Relaxed structures from a DFT study of ZrCl4 adsorbed on bare Si(100), with buckled dimers (p(2×2))

They can include metastable forms and reference structures, such as a clean host or a free molecule. Learned potentials proposed many of the starting structures, and made any amorphous part.

A slab (Cl4H16Si56Zr), relaxed in r2SCAN+rVV10 with the first 32 atoms held:
77
Lattice="10.8715 0 0 0 10.8715 0 0 0 30" pbc="T T F"
H 0.814 0.797 5.007
H 6.227 0.815 5
H 1.92 1.904 5.007
H 7.338 1.927 5
H 3.515 3.532 5.007
H 8.969 3.509 5
H 4.622 4.638 5.007
H 10.08 4.62 5
H 6.25 6.233 5.007
H 0.791 6.251 5
H 7.356 7.339 5.007
H 1.903 7.362 5
H 3.533 8.945 5
H 8.951 8.968 5.007
H 4.644 10.056 5
H 10.057 10.074 5.007
Si 0 0 5.929
Si 5.436 0 5.929
Si 2.718 2.718 5.929
Si 8.154 2.718 5.929
Si 0 5.436 5.929
Si 5.436 5.436 5.929
Si 2.718 8.154 5.929
Si 8.154 8.154 5.929
Si 4.077 1.359 7.287
Si 9.513 1.359 7.287
Si 1.359 4.077 7.287
Si 6.795 4.077 7.287
Si 4.077 6.795 7.287
Si 9.513 6.795 7.287
Si 1.359 9.513 7.287
Si 6.795 9.513 7.287
Si 8.132 0.016 8.643
Si 5.475 2.676 8.641
Si 10.834 2.754 8.643
Si 2.711 5.439 8.644
Si 0.042 8.122 8.63
Si 5.398 8.198 8.647
Si 2.739 10.854 8.649
Si 8.158 5.428 8.65
Si 1.336 1.358 9.906
Si 4.091 4.041 9.917
Si 6.767 6.815 9.924
Si 9.514 9.487 9.89
Si 6.796 1.341 10.1
Si 9.49 4.086 10.089
Si 1.393 6.799 10.067
Si 4.082 9.539 10.112
Si 2.739 2.664 11.235
Si 5.426 5.424 11.248
Si 8.152 8.158 11.242
Si 0.002 10.831 11.205
Si 10.853 5.487 11.44
Si 8.125 2.725 11.498
Si 2.733 8.159 11.494
Si 5.452 0.007 11.552
Si 1.453 4.082 12.631
Si 9.61 1.297 12.683
Si 1.2 9.498 12.71
Si 4.058 1.489 12.822
Si 6.647 4.084 12.781
Si 4.261 6.847 12.783
Si 9.536 6.959 12.752
Si 6.871 9.391 12.779
Si 3.501 4.781 13.508
Si 7.488 6.14 13.496
Si 2.102 0.523 13.77
Si 0.551 2.303 13.802
Si 8.871 10.187 13.794
Si 5.006 3.16 14.239
Si 5.938 7.735 14.211
Si 10.537 8.519 14.244
Cl 8.822 3.45 15.794
Cl 1.809 0.175 15.95
Cl 8.375 10.786 15.984
Zr 10.245 1.61 16.056
Cl 0.165 2.12 18.188

A slab (Cl4H16Si56Zr), relaxed in r2SCAN+rVV10 with the first 32 atoms held:
77
Lattice="10.8715 0 0 0 10.8715 0 0 0 30" pbc="T T F"
H 0.814 0.797 5.007
H 6.227 0.815 5
H 1.92 1.904 5.007
H 7.338 1.927 5
H 3.515 3.532 5.007
H 8.969 3.509 5
H 4.622 4.638 5.007
H 10.08 4.62 5
H 6.25 6.233 5.007
H 0.791 6.251 5
H 7.356 7.339 5.007
H 1.903 7.362 5
H 3.533 8.945 5
H 8.951 8.968 5.007
H 4.644 10.056 5
H 10.057 10.074 5.007
Si 0 0 5.929
Si 5.436 0 5.929
Si 2.718 2.718 5.929
Si 8.154 2.718 5.929
Si 0 5.436 5.929
Si 5.436 5.436 5.929
Si 2.718 8.154 5.929
Si 8.154 8.154 5.929
Si 4.077 1.359 7.287
Si 9.513 1.359 7.287
Si 1.359 4.077 7.287
Si 6.795 4.077 7.287
Si 4.077 6.795 7.287
Si 9.513 6.795 7.287
Si 1.359 9.513 7.287
Si 6.795 9.513 7.287
Si 8.144 0.01 8.643
Si 5.473 2.68 8.641
Si 10.839 2.759 8.64
Si 8.162 5.428 8.647
Si 2.698 5.452 8.643
Si 0.039 8.12 8.648
Si 5.397 8.189 8.643
Si 2.738 10.848 8.642
Si 1.355 1.373 9.894
Si 4.085 4.061 9.898
Si 6.771 6.809 9.921
Si 9.528 9.502 9.918
Si 6.809 1.339 10.088
Si 9.507 4.103 10.087
Si 1.374 6.786 10.101
Si 4.06 9.512 10.1
Si 0.016 0.009 11.219
Si 2.744 2.691 11.213
Si 5.384 5.461 11.228
Si 8.155 8.152 11.248
Si 8.15 2.734 11.474
Si 10.869 5.442 11.509
Si 2.711 8.151 11.525
Si 5.449 10.854 11.492
Si 9.61 1.337 12.727
Si 4.019 1.422 12.719
Si 1.471 3.971 12.677
Si 6.687 4.148 12.701
Si 1.219 9.564 12.729
Si 4.186 6.753 12.782
Si 9.522 6.951 12.784
Si 6.783 9.355 12.776
Si 7.447 6.195 13.516
Si 8.848 10.145 13.502
Si 2.229 0.467 13.9
Si 4.883 3.252 13.93
Si 0.513 2.178 14.014
Si 3.194 4.997 14.031
Si 5.839 7.716 14.211
Si 10.453 8.627 14.175
Zr 1.29 4.086 15.653
Cl 5.58 2.678 15.8
Cl 2.813 10.71 15.789
Cl 10.371 5.513 16.095
Cl 2.28 3.102 17.502
